Relaxed structures from a DFT study of one Li atom on free-standing pristine monolayer h-BN

They can include metastable forms and reference structures, such as a clean host or a free molecule. Learned potentials proposed many of the starting structures, and made any amorphous part.

A slab (B36LiN36, net moment 1 μB), relaxed in r2SCAN+rVV10:
73
Lattice="14.9964 0 0 -7.4982 12.9873 0 0 0 14" pbc="T T F"
N 1.266 0.712 5.749
N 3.765 0.712 5.738
N 6.264 0.712 5.735
N 8.763 0.712 5.735
N 11.263 0.712 5.747
B 2.519 1.435 5.742
B 5.015 1.434 5.737
B 7.513 1.434 5.736
B 10.01 1.435 5.74
N 0.016 2.877 5.746
N 2.516 2.877 5.738
N 5.015 2.877 5.736
N 7.514 2.877 5.735
N 10.013 2.877 5.738
N 12.512 2.877 5.747
B -1.234 3.601 5.747
B 1.269 3.6 5.739
B 3.766 3.599 5.737
B 6.264 3.598 5.736
B 8.762 3.599 5.737
B 11.26 3.6 5.74
N -1.234 5.041 5.737
N 1.266 5.041 5.732
N 3.765 5.041 5.732
N 6.264 5.041 5.734
N 8.763 5.041 5.735
N 11.263 5.041 5.735
B -2.484 5.763 5.737
B 0.016 5.763 5.735
B 2.516 5.763 5.732
B 5.015 5.762 5.733
B 7.514 5.762 5.735
B 10.012 5.763 5.735
N -2.484 7.205 5.734
N 0.016 7.205 5.731
N 2.515 7.205 5.729
N 5.015 7.205 5.731
N 7.514 7.205 5.733
N 10.013 7.206 5.734
B -3.734 7.927 5.735
B -1.234 7.927 5.733
B 1.266 7.927 5.731
B 3.765 7.926 5.731
B 6.264 7.925 5.734
B 8.763 7.926 5.735
N -3.734 9.37 5.736
N -1.234 9.37 5.733
N 1.266 9.37 5.73
N 3.765 9.37 5.73
N 6.264 9.37 5.735
N 8.763 9.37 5.736
B -4.983 10.091 5.739
B -2.484 10.092 5.736
B 0.016 10.092 5.733
B 2.515 10.091 5.734
B 5.014 10.088 5.737
B 7.514 10.088 5.74
N -4.984 11.535 5.741
N -2.484 11.535 5.736
N 0.016 11.535 5.733
N 2.515 11.535 5.736
N 5.015 11.534 5.745
N 7.514 11.534 5.748
B -6.23 12.255 5.75
B -3.733 12.256 5.74
B -1.234 12.256 5.736
B 1.265 12.256 5.736
B 3.762 12.255 5.746
B 0.025 1.439 5.773
B 12.503 1.439 5.773
B 6.264 12.245 5.772
N 13.762 0.712 5.86
Li 13.775 0.698 8.271

A slab (B36LiN36, net moment 1 μB), relaxed in r2SCAN+rVV10:
73
Lattice="14.9964 0 0 -7.4982 12.9873 0 0 0 14" pbc="T T F"
N 1.248 0.702 5.732
N 3.748 0.702 5.732
N 6.247 0.702 5.738
N 8.747 0.702 5.739
N 11.246 0.702 5.733
N 13.746 0.702 5.733
B 2.501 1.422 5.737
B 4.998 1.424 5.736
B 7.497 1.424 5.74
B 9.996 1.424 5.738
B 12.493 1.422 5.739
N 2.498 2.867 5.738
N 4.998 2.867 5.735
N 7.497 2.867 5.74
N 9.996 2.867 5.738
N 12.495 2.867 5.741
B 3.751 3.59 5.737
B 6.248 3.588 5.74
B 8.746 3.589 5.741
B 11.242 3.59 5.74
N -1.251 5.031 5.746
N 1.249 5.031 5.744
N 3.748 5.031 5.738
N 6.247 5.031 5.741
N 8.746 5.031 5.742
N 11.246 5.031 5.741
B -2.504 5.755 5.743
B -0.001 5.755 5.748
B 2.501 5.755 5.741
B 4.999 5.753 5.741
B 7.497 5.753 5.743
B 9.995 5.753 5.743
N -2.501 7.196 5.741
N -0.001 7.195 5.743
N 2.498 7.196 5.739
N 4.998 7.196 5.739
N 7.497 7.196 5.741
N 9.996 7.196 5.741
B -3.751 7.917 5.741
B -1.252 7.918 5.744
B 1.249 7.918 5.743
B 3.749 7.917 5.739
B 6.247 7.917 5.739
B 8.746 7.917 5.74
N -3.751 9.36 5.738
N -1.251 9.36 5.742
N 1.248 9.36 5.741
N 3.748 9.36 5.737
N 6.247 9.36 5.734
N 8.747 9.36 5.735
B -5 10.081 5.735
B -2.501 10.082 5.74
B -0.001 10.082 5.743
B 2.498 10.082 5.739
B 4.998 10.081 5.734
B 7.497 10.08 5.732
N -5 11.524 5.729
N -2.501 11.525 5.737
N -0.001 11.525 5.741
N 2.498 11.525 5.737
N 4.998 11.524 5.729
N 7.497 11.524 5.726
B -6.25 12.242 5.729
B -3.75 12.245 5.734
B -1.251 12.246 5.74
B 1.248 12.246 5.74
B 3.748 12.245 5.734
B 6.247 12.242 5.729
B -0.001 1.413 5.757
N -0.001 2.866 5.845
B -1.26 3.593 5.765
B 1.258 3.593 5.764
Li 0 2.86 8.274

A slab (B36LiN36, net moment 1 μB), relaxed in r2SCAN+rVV10:
73
Lattice="14.9964 0 0 -7.4982 12.9873 0 0 0 14" pbc="T T F"
N 3.739 0.727 5.733
N 6.239 0.727 5.723
N 8.738 0.727 5.724
N 11.237 0.727 5.724
N 13.736 0.727 5.736
B 4.992 1.45 5.727
B 7.489 1.449 5.724
B 9.987 1.449 5.725
B 12.484 1.45 5.729
N -0.01 2.891 5.735
N 2.49 2.891 5.734
N 4.989 2.891 5.724
N 7.488 2.891 5.723
N 9.987 2.891 5.723
N 12.487 2.892 5.725
B -1.263 3.615 5.729
B 1.24 3.615 5.736
B 3.742 3.615 5.728
B 6.24 3.613 5.725
B 8.738 3.613 5.724
B 11.236 3.613 5.725
N -1.26 5.056 5.724
N 1.24 5.055 5.728
N 3.739 5.056 5.724
N 6.239 5.056 5.723
N 8.738 5.056 5.723
N 11.237 5.056 5.723
B -2.51 5.778 5.724
B -0.01 5.778 5.728
B 2.49 5.778 5.727
B 4.99 5.778 5.725
B 7.489 5.777 5.724
B 9.987 5.777 5.723
N -2.51 7.22 5.723
N -0.01 7.22 5.726
N 2.489 7.22 5.726
N 4.989 7.22 5.724
N 7.488 7.22 5.723
N 9.988 7.22 5.722
B -3.759 7.941 5.723
B -1.26 7.942 5.726
B 1.24 7.942 5.728
B 3.739 7.942 5.727
B 6.239 7.941 5.725
B 8.738 7.94 5.724
N -3.759 9.384 5.722
N -1.26 9.385 5.726
N 1.24 9.385 5.728
N 3.739 9.385 5.727
N 6.239 9.384 5.724
N 8.738 9.384 5.724
B -5.009 10.102 5.727
B -2.509 10.106 5.726
B -0.01 10.106 5.728
B 2.489 10.106 5.728
B 4.989 10.106 5.728
B 7.488 10.102 5.728
N -5.009 11.549 5.733
N -2.51 11.55 5.726
N -0.01 11.55 5.726
N 2.49 11.55 5.726
N 4.989 11.55 5.728
N 7.488 11.549 5.734
B -3.757 12.269 5.734
B -1.259 12.271 5.727
B 1.24 12.271 5.726
B 3.738 12.271 5.728
B 6.236 12.27 5.736
N 1.24 0.727 5.842
B -0.019 1.454 5.76
B 2.499 1.454 5.758
B -6.259 12.26 5.758
Li 1.25 0.721 8.278
